Relaxed point defects in MgCu2Cs2I6 (P21/m)

Each is one defect in a periodic cell, named by the atoms that it adds and removes. Nearby atoms may have rearranged, and its site needn't be the most stable one. Unless it was free, the lattice is the bulk crystal's, which may come from another functional.

One I vacancy (Cs12Cu12I35Mg6, charge +1), relaxed in r2SCAN+rVV10:
65
Lattice="8.1567 -6.7255 -0.0557 -8.1567 -13.4511 0.0557 1.4208 6.7255 -14.7941" pbc="T T T"
Cu 8.479 0.349 -14.469
Cu 0.407 -10.564 -14.266
Cu 0.602 -6.845 -14.105
Cu 0.569 3.549 -14.086
Cu 0.481 -3.441 -13.885
Cu 0.438 0.076 -13.877
I 6.407 1.652 -13.816
I 2.606 -5.066 -13.688
I 2.535 1.727 -13.675
I -1.411 -5.228 -13.611
I 6.746 -4.822 -13.642
I 1.125 -8.834 -12.353
I 1.178 5.502 -12.359
Cs -3.071 -8.467 -12.068
Cs 4.785 -1.691 -12.062
I 0.792 -1.681 -11.964
Cs -3.067 -1.605 -12.027
Cs 0.687 -5.054 -9.878
I -3.433 -5.041 -9.903
I -3.431 -11.793 -9.783
I 4.8 -5.028 -9.82
Cs 0.682 1.688 -9.796
Cs 0.674 -11.788 -9.697
I 2.763 -8.383 -8.673
I -5.382 -8.443 -8.58
I -1.306 -8.429 -8.637
I 6.853 -1.701 -8.65
I -1.323 -1.659 -8.523
I 2.767 -1.682 -8.542
Mg -3.355 -6.727 -7.483
Mg -3.387 -3.371 -7.476
Mg -3.382 -10.093 -7.386
Mg 4.79 -6.733 -7.435
Mg 4.82 -3.367 -7.422
Mg 4.773 -0.009 -7.429
I 2.772 -11.793 -6.356
I -1.343 -5.053 -6.378
I -1.354 -11.774 -6.281
I 2.746 -5.053 -6.335
I 6.825 -5.054 -6.182
I -5.408 -11.754 -6.114
Cs 0.768 -15.065 -5.061
I 4.746 -8.452 -5.092
Cs 0.744 -8.396 -5.129
I 4.811 -1.692 -5.052
I -3.305 -8.378 -5.024
Cs 0.727 -1.763 -5.035
I 0.709 -11.619 -2.901
I 0.526 -5.165 -2.889
Cs 4.503 -5.135 -2.85
Cs -3.283 -11.701 -2.678
Cs -3.488 -4.997 -2.674
I -1.341 -15.027 -1.494
I 6.767 -8.442 -1.532
I 2.938 -1.809 -1.198
Cu 0.922 -13.416 -1.083
I -1.313 -8.412 -1.066
I 2.876 -8.366 -1.069
I -5.189 -8.298 -1.052
Cu 0.904 -3.416 -1.052
Cu 0.853 -9.968 -0.848
Cu 0.827 -6.802 -0.847
I -7.159 -11.769 -0.521
Cu 0.751 -15.679 -0.011
Cu 0.792 -1.116 -0.037

One I vacancy (Cs12Cu12I35Mg6, charge -1), loosely relaxed in r2SCAN+rVV10:
65
Lattice="8.1567 -6.7255 -0.0557 -8.1567 -13.4511 0.0557 1.4208 6.7255 -14.7941" pbc="T T T"
Cu 0.429 -6.894 -13.99
Cu 8.709 0.117 -14.022
Cu 0.444 -3.432 -13.923
Cu 0.471 0.112 -13.921
Cu 0.412 3.357 -13.93
Cu 1.051 -11.018 -13.749
I 2.532 -5.144 -13.698
I 6.588 -5.05 -13.659
I 2.571 1.753 -13.696
I -1.511 -5.13 -13.61
I 6.571 1.604 -13.476
I 0.91 -8.767 -12.226
Cs 4.881 -8.508 -12.16
Cs 4.913 -1.689 -12.125
I 9.029 -1.629 -12.069
Cs -3.233 -8.478 -12.021
I 0.818 -1.68 -12.014
Cs 0.636 -11.84 -9.865
Cs 0.673 -5.136 -9.949
I 4.716 -5.06 -9.911
Cs 0.657 1.705 -9.897
I -3.435 -11.791 -9.785
I -3.429 -5.068 -9.812
I -1.302 -8.406 -8.581
I 2.754 -8.439 -8.581
I -1.347 -1.708 -8.585
I 6.814 -1.689 -8.615
I -5.377 -8.385 -8.455
I 2.739 -1.693 -8.546
Mg 4.782 -6.726 -7.476
Mg 4.77 -3.384 -7.452
Mg -3.334 -10.103 -7.385
Mg -3.327 -6.735 -7.375
Mg -3.352 -3.362 -7.4
Mg 4.792 -0.015 -7.438
I 6.839 -5.055 -6.39
I -5.356 -11.779 -6.259
I -1.286 -11.79 -6.294
I 2.822 -11.765 -6.27
I 2.755 -5.072 -6.291
I -1.304 -5.044 -6.307
I -3.26 -8.409 -4.957
I 4.851 -8.397 -5.047
I 4.805 -1.707 -5.036
Cs 0.779 -15.09 -4.939
Cs 0.812 -8.357 -4.913
Cs 0.765 -1.626 -4.887
I -7.374 -11.671 -2.973
I 0.701 -11.734 -2.843
I 0.793 -4.92 -2.795
Cs -3.426 -11.812 -2.686
Cs -3.393 -4.98 -2.659
Cs 5.034 -5.041 -2.511
I -1.346 -15.066 -1.337
I 6.739 -8.448 -1.209
I -5.308 -8.478 -1.089
I -1.273 -8.385 -1.131
I 2.811 -8.384 -1.113
Cu 0.824 -13.608 -0.96
Cu 0.828 -6.718 -0.89
Cu 0.811 -3.095 -0.873
Cu 0.792 -16.823 -0.833
I -5.591 -14.644 -0.824
Cu 0.85 -10.058 -0.845
Cu -7.176 -12.456 -0.347

One Cs vacancy (Cs11Cu12I36Mg6, charge -1), relaxed in r2SCAN+rVV10:
65
Lattice="8.1567 -6.7255 -0.0557 -8.1567 -13.4511 0.0557 1.4208 6.7255 -14.7941" pbc="T T T"
Cu 8.669 0.092 -13.986
Cu 0.505 -10.185 -13.906
Cu 0.504 -6.634 -13.918
Cu 0.504 -3.459 -13.912
Cu 0.52 0.081 -13.893
Cu 0.511 3.28 -13.929
I -1.542 -5.044 -13.784
I 6.63 -5.036 -13.782
I 6.618 1.665 -13.767
I 2.636 -5.047 -13.667
I 2.649 1.701 -13.664
I -5.511 -5.062 -13.609
Cs 4.817 -1.729 -12.056
I 0.773 -8.415 -12.005
Cs 4.899 -8.433 -12.023
Cs -3.187 -8.32 -12.003
I 0.75 -1.687 -11.987
I 8.915 -1.676 -12.044
I -3.397 -11.752 -9.819
Cs 0.676 -11.73 -9.823
I -3.457 -5.046 -9.793
I 4.821 -5.047 -9.847
Cs 0.661 1.653 -9.842
I 6.85 -1.667 -8.571
I -5.42 -8.415 -8.475
I -1.341 -8.4 -8.499
I 2.752 -8.383 -8.518
I -1.329 -1.688 -8.495
I 2.766 -1.683 -8.538
Mg -3.361 -10.072 -7.381
Mg 4.776 -10.084 -7.438
Mg -3.372 -6.707 -7.381
Mg 4.802 -6.722 -7.443
Mg 4.793 -3.371 -7.45
Mg 4.778 -0.002 -7.444
I -1.34 -11.763 -6.262
I 2.718 -11.77 -6.255
I 2.8 -5.036 -6.26
I 6.841 -5.031 -6.299
I -5.409 -11.758 -6.224
I -1.375 -5.049 -6.216
Cs 0.757 -8.359 -5.009
I 4.811 -8.389 -4.971
Cs 0.745 -1.72 -5.046
I 4.834 -1.673 -4.989
Cs 0.75 -15.132 -4.946
I -3.347 -8.418 -4.917
Cs -3.452 -11.764 -2.764
I 0.648 -11.76 -2.816
I 0.67 -5.02 -2.797
Cs 4.72 -5.041 -2.798
I -7.475 -11.79 -2.746
Cs -3.463 -5.042 -2.749
I -1.208 -15.149 -1.16
I -1.209 -8.393 -1.153
I 2.943 -8.397 -1.101
I -1.219 -1.678 -1.147
I -5.184 -15.135 -1.049
I -5.212 -8.413 -1.042
Cu 0.907 -16.735 -0.861
Cu 0.905 -13.532 -0.865
Cu 0.907 -10.006 -0.851
Cu 0.904 -6.799 -0.861
Cu 0.92 -3.247 -0.863
Cu -7.236 -13.564 -0.807

One Cu vacancy (Cs12Cu11I36Mg6, charge -1), loosely relaxed in r2SCAN+rVV10:
65
Lattice="8.1567 -6.7255 -0.0557 -8.1567 -13.4511 0.0557 1.4208 6.7255 -14.7941" pbc="T T T"
Cu 0.507 -10.192 -13.991
Cu 8.67 0.08 -13.981
Cu 0.548 -6.665 -13.928
Cu 0.537 -3.422 -13.906
Cu 0.531 0.15 -13.922
Cu 0.519 3.258 -13.923
I 2.627 -5.047 -13.654
I 6.624 -5.025 -13.701
I 2.672 1.721 -13.653
I 6.64 1.666 -13.695
I -5.512 -5.081 -13.624
I -1.482 -5.053 -13.605
Cs 4.838 -8.397 -12.254
Cs -3.245 -8.382 -12.05
Cs 4.793 -1.758 -12.093
I 0.784 -8.464 -11.991
I 8.917 -1.691 -12.037
I 0.732 -1.607 -11.965
Cs 0.667 -5.056 -9.975
Cs 0.658 -11.785 -9.869
I -3.441 -11.78 -9.828
I 4.732 -5.068 -9.849
I -3.402 -5.037 -9.818
Cs 0.647 1.7 -9.828
I -1.332 -8.408 -8.564
I 6.807 -1.694 -8.609
I -5.412 -8.414 -8.479
I 2.742 -8.407 -8.522
I -1.345 -1.681 -8.535
I 2.728 -1.698 -8.522
Mg -3.373 -10.091 -7.394
Mg -3.357 -6.727 -7.388
Mg 4.788 -6.736 -7.408
Mg -3.364 -3.366 -7.367
Mg 4.789 -3.368 -7.421
Mg 4.774 -0.004 -7.444
I -1.334 -11.78 -6.348
I 2.761 -11.781 -6.281
I -1.31 -5.051 -6.287
I 2.759 -5.046 -6.256
I 6.829 -5.04 -6.314
I -5.403 -11.761 -6.202
I -3.287 -8.412 -4.974
I 4.836 -8.412 -4.974
Cs 0.752 -1.685 -4.952
I 4.838 -1.671 -5.002
Cs 0.759 -8.366 -4.934
Cs 0.818 -15.073 -4.667
I 0.575 -11.639 -2.866
I -7.555 -11.852 -2.757
I 0.648 -5.006 -2.797
Cs 4.466 -11.876 -2.686
Cs -3.372 -11.771 -2.658
Cs 4.738 -4.98 -2.722
I -5.159 -8.599 -1.203
I 6.903 -8.429 -1.172
I -5.189 -15.126 -1.068
I -1.154 -15.107 -1.117
I -1.187 -8.358 -1.084
I 2.928 -8.393 -1.097
Cu 0.907 -16.727 -0.911
Cu 0.926 -6.767 -0.863
Cu 0.918 -3.233 -0.864
Cu -7.26 -13.589 -0.812
Cu 0.935 -10.1 -0.848

One Mg vacancy (Cs12Cu12I36Mg5, charge -2), relaxed in r2SCAN+rVV10:
65
Lattice="8.1567 -6.7255 -0.0557 -8.1567 -13.4511 0.0557 1.4208 6.7255 -14.7941" pbc="T T T"
Cu 8.622 0.095 -14.033
Cu 0.493 -10.188 -13.948
Cu 0.504 -6.654 -13.937
I 6.609 -5.046 -13.867
Cu 0.501 -3.428 -13.922
Cu 0.509 0.098 -13.911
Cu 0.488 3.278 -13.947
I -1.519 -5.044 -13.782
I 6.591 1.693 -13.833
I 2.606 -11.795 -13.659
I 2.618 -5.035 -13.621
I 2.619 1.707 -13.609
I 8.821 -1.66 -12.08
I 0.767 -8.422 -12.025
Cs 4.881 -8.371 -12.006
I 0.74 -1.671 -11.968
Cs 4.847 -1.659 -12.009
Cs -3.319 -8.376 -11.811
I -3.402 -4.971 -10.004
I 4.788 -5.029 -9.861
I -3.391 -11.803 -9.839
Cs 0.764 -11.76 -9.657
Cs 0.514 -5.155 -9.692
Cs 0.743 1.751 -9.745
I 2.83 -8.392 -8.565
I 6.8 -1.661 -8.551
I -1.252 -8.495 -8.549
I -5.454 -8.432 -8.524
I -1.322 -1.689 -8.505
I 2.738 -1.695 -8.536
Mg -3.38 -3.717 -7.49
Mg -3.406 -13.367 -7.408
Mg 4.82 -6.808 -7.382
Mg 4.787 -3.365 -7.421
Mg -3.364 -9.734 -7.247
I 2.77 -5.069 -6.293
I 6.83 -5.045 -6.307
I -5.421 -11.754 -6.225
I -1.407 -11.759 -6.23
I 2.661 -11.685 -6.24
I -1.276 -5.021 -6.213
Cs 0.903 -15.021 -5.098
Cs 0.652 -8.418 -5.134
Cs 0.674 -1.751 -5.046
I 4.777 -1.702 -4.986
I 4.803 -8.371 -4.95
I -3.338 -8.485 -4.732
Cs -3.424 -5.073 -2.926
I -7.468 -11.778 -2.759
Cs -3.46 -11.803 -2.776
I 0.655 -11.756 -2.775
I 0.751 -5.058 -2.767
Cs 4.73 -5.066 -2.836
I -1.202 -15.144 -1.172
I -1.197 -1.695 -1.189
I -1.183 -8.38 -1.129
I 2.975 -8.416 -1.022
Cu 0.919 -16.741 -0.866
I -5.182 -15.129 -0.926
Cu 0.914 -13.524 -0.862
I -5.214 -8.402 -0.948
Cu -7.241 -13.546 -0.817
Cu 0.925 -9.993 -0.844
Cu 0.95 -6.81 -0.813
Cu 0.935 -3.268 -0.849

One interstitial I atom (Cs12Cu12I37Mg6, charge +1), loosely relaxed in r2SCAN+rVV10:
67
Lattice="8.1567 -6.7255 -0.0557 -8.1567 -13.4511 0.0557 1.4208 6.7255 -14.7941" pbc="T T T"
I 2.364 -11.801 -14.253
Cu 0.343 -10.023 -14.102
Cu 8.511 -0.121 -14.143
Cu 0.539 -6.749 -13.889
Cu 0.553 -3.39 -13.871
I 6.613 1.654 -13.854
Cu 0.534 3.316 -13.861
Cu 0.555 0.141 -13.84
I 2.649 -5.101 -13.671
I -1.423 -5.057 -13.638
I 6.662 -5.008 -13.646
I 2.659 1.761 -13.6
I 8.987 -1.571 -12.051
Cs -3.101 -8.575 -11.97
I 0.845 -8.557 -12.019
Cs -3.033 -1.552 -11.983
Cs 4.931 -1.649 -12.029
I 0.864 -1.653 -11.936
I -4.658 -5.058 -11.518
Cs 1.049 -5.117 -9.988
I 4.898 -5.044 -9.854
Cs 0.716 1.745 -9.83
I -3.388 -11.747 -9.738
Cs 0.425 -11.765 -9.451
I -2.697 -5.056 -9.306
I 2.945 -8.526 -8.599
I 2.81 -1.682 -8.56
I -5.238 -8.273 -8.497
I 6.864 -1.649 -8.532
I -1.188 -1.636 -8.317
I -1.177 -8.458 -8.247
Mg 4.835 -6.707 -7.425
Mg 4.794 -3.356 -7.415
Mg -3.387 -13.456 -7.326
Mg -3.361 -10.091 -7.304
Mg -3.253 -3.282 -7.063
Mg -3.271 -6.784 -7.029
I 2.711 -5.087 -6.376
I 6.805 -4.986 -6.271
I -5.452 -11.75 -6.245
I 2.79 -11.738 -6.196
I -1.414 -11.812 -6.092
I -1.313 -5.041 -5.877
Cs 0.732 -15.08 -5.049
Cs 0.802 -1.754 -4.984
I 4.748 -1.684 -4.984
I 4.799 -8.311 -4.881
I -3.399 -8.479 -4.775
Cs 0.799 -8.394 -4.8
I -7.607 -11.814 -2.873
I 0.634 -11.762 -2.772
Cs 4.652 -4.988 -2.835
Cs -3.491 -11.774 -2.66
I 0.805 -5.034 -2.726
Cs -3.551 -5.087 -2.574
I -1.368 -15.015 -1.26
I 6.776 -8.587 -1.291
Cu 0.714 -16.55 -1.22
Cu 0.718 -0.36 -1.201
I -1.214 -8.349 -1.062
I -5.214 -15.087 -1.017
I -5.255 -8.467 -1.018
I 2.928 -8.417 -1.025
Cu 0.882 -13.58 -0.898
Cu 0.895 -3.197 -0.851
Cu 0.902 -10.004 -0.844
Cu 0.938 -6.78 -0.776

One interstitial I atom (Cs12Cu12I37Mg6, charge -1), loosely relaxed in r2SCAN+rVV10:
67
Lattice="8.1567 -6.7255 -0.0557 -8.1567 -13.4511 0.0557 1.4208 6.7255 -14.7941" pbc="T T T"
Cu 2.35 -7.388 -14.778
Cu 0.21 -6.163 -14.053
Cu 0.282 -9.31 -13.979
I 6.51 -5.184 -13.999
Cu 0.523 -3.51 -14.033
Cu 0.547 0.189 -14.04
Cu 0.512 2.963 -13.992
I -1.81 -4.504 -13.903
I -1.046 -11.617 -13.757
Cu 8.669 -0.247 -13.821
I 2.757 1.608 -13.813
I 2.626 -5.041 -13.685
I 2.697 -9.478 -13.087
I -5.235 -6.314 -13.149
Cs -3.576 -9.165 -12.06
I 1.033 -1.624 -12.097
I -0.366 -7.644 -11.99
I 8.462 -2.165 -11.978
Cs 4.821 -1.682 -12.039
Cs -2.563 -1.335 -11.815
Cs 0.83 -11.621 -10.219
I -3.182 -4.989 -9.878
Cs 0.801 -4.883 -9.779
I 4.946 -4.927 -9.781
I -3.319 -11.923 -9.698
Cs 0.78 1.605 -9.633
I 2.885 -8.301 -8.812
I -5.332 -8.427 -8.657
I 2.806 -1.683 -8.471
I -1.265 -8.49 -8.442
I 6.924 -1.657 -8.381
I -1.171 -1.602 -8.355
Mg -3.325 -6.696 -7.539
Mg -3.361 -3.355 -7.519
Mg 4.826 -6.693 -7.407
Mg -3.366 -10.072 -7.348
Mg 4.872 -3.329 -7.315
Mg -3.338 -13.462 -7.238
I 2.698 -11.741 -6.564
I -1.346 -5.007 -6.286
I 2.772 -5.044 -6.303
I -5.449 -11.726 -6.16
I -1.392 -11.747 -6.157
I 6.818 -5.048 -6.089
I 4.708 -8.431 -5.081
I -3.378 -8.303 -5.057
Cs 0.709 -8.341 -5.055
Cs 0.76 -14.994 -4.861
I 4.773 -1.677 -4.936
Cs 0.77 -1.634 -4.767
I 0.78 -11.48 -2.986
I 0.664 -5.082 -2.881
Cs -3.508 -4.969 -2.909
Cs -3.474 -11.565 -2.774
Cs 4.68 -5.144 -2.698
I -7.536 -11.786 -2.263
I 2.892 -14.856 -1.622
I -1.328 -14.603 -1.38
I 3.054 -1.891 -1.329
I -1.201 -8.367 -1.201
I -1.313 -1.87 -1.163
I 3.038 -8.398 -1.033
Cu 0.939 -6.912 -1.024
Cu 0.856 -16.426 -0.889
Cu 0.961 -9.996 -0.927
Cu 0.905 -3.231 -0.931
Cu 0.915 -0.504 -0.737

One interstitial Cu atom (Cs12Cu13I36Mg6, charge +1), loosely relaxed in r2SCAN+rVV10:
67
Lattice="8.1567 -6.7255 -0.0557 -8.1567 -13.4511 0.0557 1.4208 6.7255 -14.7941" pbc="T T T"
Cu 0.49 -3.716 -14.14
Cu 0.5 0.256 -14.117
Cu 0.513 -6.579 -13.955
Cu 8.665 0.098 -13.992
Cu 0.5 -10.206 -13.946
Cu 0.516 3.196 -13.931
I 2.634 -11.772 -13.661
I 2.693 -5.091 -13.681
I 6.598 -5.057 -13.68
I 2.682 1.668 -13.669
I 6.633 1.673 -13.707
I -1.589 -5.087 -13.639
I 0.915 -1.73 -12.264
Cs 4.807 -8.454 -12.095
Cs 5.004 -1.661 -12.098
I 8.958 -1.693 -12.08
Cs -3.282 -8.446 -12.034
I 0.764 -8.415 -12.034
Cs 0.662 -11.783 -9.864
I -3.411 -11.799 -9.777
Cs 0.641 -5.285 -9.813
I -3.416 -5.064 -9.777
I 4.73 -5.057 -9.811
Cu 0.672 -1.694 -9.839
Cs 0.69 1.892 -9.809
I 6.815 -1.672 -8.563
I -5.405 -8.408 -8.473
I -1.327 -8.439 -8.528
I 2.753 -8.431 -8.529
I -1.371 -1.7 -8.456
I 2.763 -1.685 -8.444
Mg 4.685 -10.192 -7.357
Mg 4.685 -6.694 -7.352
Mg 4.863 -3.416 -7.358
Mg -3.295 -13.392 -7.308
Mg -3.367 -10.091 -7.348
Mg -3.364 -6.76 -7.346
I 6.832 -5.112 -6.286
I -5.393 -11.78 -6.189
I -1.295 -11.756 -6.239
I 2.703 -11.832 -6.23
I -1.346 -5.056 -6.242
I 2.713 -5.024 -6.242
I 4.809 -8.43 -5.001
I 4.837 -1.687 -4.998
Cs 0.783 -15.162 -4.899
I -3.318 -8.421 -4.924
Cs 0.735 -8.426 -4.93
Cs 0.769 -1.69 -4.791
I 0.631 -11.796 -2.791
I 0.613 -5.082 -2.785
I -7.527 -11.768 -2.725
Cs -3.484 -11.787 -2.701
Cs -3.498 -5.076 -2.698
Cs 4.693 -5.046 -2.735
I -5.221 -15.142 -1.08
I -1.244 -15.137 -1.121
I -5.19 -8.437 -1.075
I -1.211 -8.441 -1.115
I 2.987 -8.43 -1.121
I -1.223 -1.707 -1.114
Cu 0.906 -16.71 -0.865
Cu 0.915 -13.603 -0.886
Cu 0.972 -10.016 -0.906
Cu 0.966 -6.857 -0.898
Cu 0.912 -3.286 -0.871
Cu -7.252 -13.548 -0.811

One interstitial Mg atom (Cs12Cu12I36Mg7, charge +2), relaxed in r2SCAN+rVV10:
67
Lattice="8.1567 -6.7255 -0.0557 -8.1567 -13.4511 0.0557 1.4208 6.7255 -14.7941" pbc="T T T"
Cu 0.458 -6.717 -13.952
Cu 8.707 0.057 -13.956
Cu 0.546 0.363 -13.951
Cu 0.522 -10.219 -13.913
Cu 0.502 -3.344 -13.935
Cu 0.538 3.157 -13.922
I 2.601 -5.12 -13.686
I -1.492 -4.995 -13.705
I 2.778 1.756 -13.699
I -5.488 -5.037 -13.636
I 6.564 -4.983 -13.64
I 6.673 1.63 -13.597
Cs -3.287 -8.393 -12.197
Cs 4.92 -8.37 -12.235
I 9.014 -1.74 -12.062
Cs 4.944 -1.64 -12.079
I 0.863 -1.519 -12.068
I 0.766 -8.42 -11.982
Cs 0.562 -4.768 -10.44
Cs 0.618 -11.85 -9.981
Cs 0.686 1.706 -9.854
I 4.682 -5.084 -9.833
I -3.4 -11.689 -9.727
I -3.466 -5.007 -9.728
I 2.644 -8.366 -8.565
I -1.249 -8.274 -8.568
I -1.376 -1.746 -8.6
I 6.876 -1.616 -8.626
I -5.37 -8.409 -8.465
I 2.76 -1.737 -8.536
Mg 4.91 -3.3 -7.561
Mg 4.9 -6.727 -7.466
Mg 0.71 -6.726 -7.401
Mg -3.369 -3.364 -7.372
Mg 4.79 -0.001 -7.43
Mg -3.479 -6.728 -7.335
Mg -3.49 -10.155 -7.24
I -1.335 -11.717 -6.269
I 6.792 -5.043 -6.334
I -5.456 -11.839 -6.177
I 2.796 -11.708 -6.199
I 2.67 -5.174 -6.236
I -1.225 -5.087 -6.236
I 4.887 -8.445 -5.071
I 4.819 -1.765 -5.077
I -3.26 -8.371 -4.967
Cs 0.733 -15.16 -4.941
Cs 0.802 -1.607 -4.823
Cs 0.856 -8.68 -4.36
I 0.656 -5.03 -2.821
I 0.556 -11.921 -2.735
Cs -3.527 -11.812 -2.723
I -7.594 -11.715 -2.734
Cs -3.507 -5.085 -2.568
Cs 4.705 -5.058 -2.603
I -5.248 -15.086 -1.203
I -5.155 -8.459 -1.162
I 6.901 -8.429 -1.164
I -1.346 -15.203 -1.103
I 2.908 -8.458 -1.097
I -1.183 -8.321 -1.113
Cu 0.886 -16.62 -0.87
Cu -7.293 -13.528 -0.851
Cu 0.907 -10.099 -0.862
Cu 0.898 -3.231 -0.887
Cu 0.874 -13.784 -0.847
Cu 0.961 -6.733 -0.847

One interstitial Mg atom (Cs12Cu12I36Mg7, charge +1, atomic moments summing to 0.3 μB), relaxed in r2SCAN+rVV10:
67
Lattice="8.1567 -6.7255 -0.0557 -8.1567 -13.4511 0.0557 1.4208 6.7255 -14.7941" pbc="T T T"
Cu 0.49 -3.296 -14.025
Cu 8.715 0.045 -13.965
Cu 0.512 0.43 -14.047
Cu 0.541 -10.153 -13.853
Cu 0.477 -6.692 -13.927
Cu 0.525 3.155 -13.939
I -1.494 -4.967 -13.812
I 2.65 -11.746 -13.653
I 2.601 -5.062 -13.737
I 6.516 -4.961 -13.727
I 2.781 1.764 -13.726
I 6.699 1.662 -13.631
I 0.804 -1.4 -12.181
Cs -3.269 -8.399 -12.077
Cs 4.833 -8.382 -12.097
Cs 4.907 -1.661 -12.112
I 8.975 -1.748 -12.069
I 0.755 -8.359 -11.925
Cs 0.494 -4.59 -10.676
Cs 0.634 -11.833 -9.9
I -3.415 -11.774 -9.76
I 4.667 -5.128 -9.79
Cs 0.645 1.708 -9.824
I -3.373 -5.095 -9.725
I 6.809 -1.694 -8.615
I -5.395 -8.431 -8.479
I -1.317 -1.765 -8.524
I 2.737 -1.769 -8.533
I -1.317 -8.45 -8.42
I 2.737 -8.476 -8.448
Mg 0.749 -6.379 -7.729
Mg 4.823 -3.375 -7.463
Mg 4.871 -6.783 -7.401
Mg 4.764 -0.041 -7.433
Mg -3.436 -10.164 -7.287
Mg -3.442 -6.792 -7.307
Mg -3.325 -3.429 -7.313
I 6.809 -5.068 -6.305
I -5.453 -11.854 -6.213
I -1.363 -11.827 -6.234
I 2.762 -11.797 -6.216
I -1.339 -5.169 -6.07
I 2.803 -5.154 -6.076
I 4.906 -8.473 -4.986
I 4.819 -1.749 -5.032
Cs 0.75 -15.156 -4.944
I -3.377 -8.457 -4.91
Cs 0.801 -1.65 -4.855
Cs 0.807 -8.619 -4.579
I 0.614 -11.913 -2.752
Cs -3.489 -11.793 -2.762
I 0.674 -4.991 -2.811
I -7.53 -11.701 -2.713
Cs -3.494 -5.083 -2.633
Cs 4.745 -5.07 -2.631
I 6.931 -8.409 -1.182
I -1.185 -8.306 -1.211
I -1.324 -15.18 -1.09
I -5.206 -15.075 -1.112
I 2.928 -8.427 -1.146
I -5.136 -8.422 -1.038
Cu 0.902 -16.605 -0.85
Cu 0.875 -13.762 -0.85
Cu 0.922 -10.054 -0.922
Cu 0.952 -6.744 -0.887
Cu 0.917 -3.215 -0.901
Cu -7.249 -13.514 -0.836

I in place of one Cs atom (Cs11Cu12I37Mg6, charge -2), relaxed in r2SCAN+rVV10:
66
Lattice="8.1567 -6.7255 -0.0557 -8.1567 -13.4511 0.0557 1.4208 6.7255 -14.7941" pbc="T T T"
Cu 0.492 -10.329 -14.135
Cu 0.433 0.151 -14.127
Cu 8.655 0.225 -14.087
Cu 0.446 3.35 -14.017
I 6.555 -4.954 -13.88
I 2.53 -4.998 -13.754
I 6.525 1.651 -13.84
I -5.457 -5.15 -13.718
I 2.576 1.823 -13.745
I -1.533 -5.034 -13.63
Cu 0.386 -6.26 -12.229
Cu 0.417 -3.86 -12.215
Cs 4.652 -1.878 -12.152
I 0.842 -8.737 -12.084
Cs 4.867 -8.446 -12.073
I 8.808 -1.609 -12.125
Cs -3.162 -8.306 -12.023
I 0.69 -1.353 -12.041
I -3.41 -11.792 -9.899
I 0.682 -5.074 -9.945
I 4.917 -5.081 -9.87
Cs 0.644 -11.799 -9.804
I -3.565 -5.06 -9.788
Cs 0.693 1.75 -9.836
I -1.369 -8.418 -8.557
I 2.796 -1.722 -8.619
I 6.829 -1.699 -8.627
I -5.436 -8.437 -8.517
I 2.748 -8.417 -8.499
I -1.348 -1.731 -8.512
Mg -3.353 -10.107 -7.457
Mg 4.816 -6.752 -7.474
Mg 4.8 -3.407 -7.504
Mg 4.775 -0.029 -7.522
Mg -3.376 -6.732 -7.425
Mg -3.39 -3.387 -7.405
I -5.385 -11.795 -6.298
I -1.34 -11.803 -6.335
I 2.737 -11.81 -6.264
I 2.843 -5.048 -6.257
I 6.87 -5.031 -6.313
I -1.399 -5.089 -6.23
Cs 0.762 -1.731 -5.183
I 4.831 -1.669 -5.067
I -3.37 -8.481 -4.989
I 4.856 -8.428 -4.995
Cs 0.77 -8.31 -4.96
Cs 0.77 -15.181 -4.906
I 0.639 -11.748 -2.89
I 0.752 -4.816 -2.854
I -7.3 -11.949 -2.834
Cs -3.433 -5.115 -2.796
Cs 4.831 -4.99 -2.848
Cs -3.333 -11.773 -2.638
I -1.115 -15.261 -1.293
I -1.179 -8.286 -1.301
I 6.845 -8.33 -1.267
I 2.878 -8.327 -1.197
I -5.245 -8.397 -1.077
Cu 0.974 -16.861 -0.99
I -5.033 -15.139 -1.036
Cu 0.898 -6.653 -0.98
Cu 0.863 -13.482 -0.921
Cu 0.858 -9.987 -0.929
Cu 0.912 -3.002 -0.893
Cu 0.951 -0.311 -0.908

I in place of one Cu atom (Cs12Cu11I37Mg6, charge -2), relaxed in r2SCAN+rVV10:
66
Lattice="8.1567 -6.7255 -0.0557 -8.1567 -13.4511 0.0557 1.4208 6.7255 -14.7941" pbc="T T T"
Cu 0.75 -10.569 -13.963
Cu 1.283 -6.355 -13.86
Cu 8.695 0.113 -13.881
Cu 0.331 -2.968 -13.805
Cu 0.35 0.561 -13.799
Cu 0.46 3.15 -13.773
I 6.331 -4.765 -13.636
I -1.097 -5.162 -13.543
I 2.673 1.776 -13.543
I -5.305 -5.388 -13.445
I -1.493 -11.819 -13.326
I 2.634 -4.039 -13.211
Cs -3.381 -1.827 -12.997
I 0.962 -8.479 -12.306
Cs -3.23 -8.441 -12.033
Cs 5.018 -1.501 -11.951
I 8.942 -1.731 -11.903
I 0.231 -1.2 -11.821
Cs 0.631 -4.941 -10.023
Cs 0.661 -11.717 -9.876
I 4.774 -5.045 -9.888
I -3.455 -5.03 -9.811
I -3.431 -11.698 -9.723
Cs 0.66 1.816 -9.672
I 2.715 -8.371 -8.686
I 2.762 -1.634 -8.681
I -1.373 -8.363 -8.637
I -1.41 -1.707 -8.476
I 6.83 -1.62 -8.521
I -5.435 -8.403 -8.41
Mg 4.773 -3.339 -7.55
Mg 4.748 -6.711 -7.508
Mg 4.658 -10.054 -7.449
Mg -3.43 -6.691 -7.371
Mg -3.392 -13.414 -7.329
Mg -3.38 -10.053 -7.273
I 2.684 -4.999 -6.431
I 6.741 -5.009 -6.367
I 2.667 -11.741 -6.295
I -1.432 -4.969 -6.269
I -5.402 -11.769 -6.156
I -1.34 -11.758 -6.232
Cs 0.667 -8.007 -5.405
Cs 0.73 -1.968 -5.29
I 4.701 -1.744 -5.078
I -3.266 -8.31 -4.985
I 4.676 -8.349 -5.031
Cs 0.974 -15.489 -4.498
I 0.345 0.816 -3.13
I 0.646 -10.523 -2.955
Cs 4.481 -5.142 -2.848
I 0.538 -4.929 -2.735
Cs 4.327 -11.53 -2.621
Cs -2.272 -12.684 -2.401
I -4.877 -10.2 -1.771
I -1.225 -16.217 -1.455
Cu 0.936 -17.764 -1.127
I -5.119 -15.224 -0.998
I 1.463 -13.623 -0.972
I 6.797 -8.479 -0.937
I -1.613 -7.963 -0.93
I 2.996 -7.956 -0.898
Cu -7.246 -13.688 -0.776
Cu 0.7 -6.772 -0.766
Cu 0.859 -3.128 -0.767
Cu 0.798 -9.384 -0.646
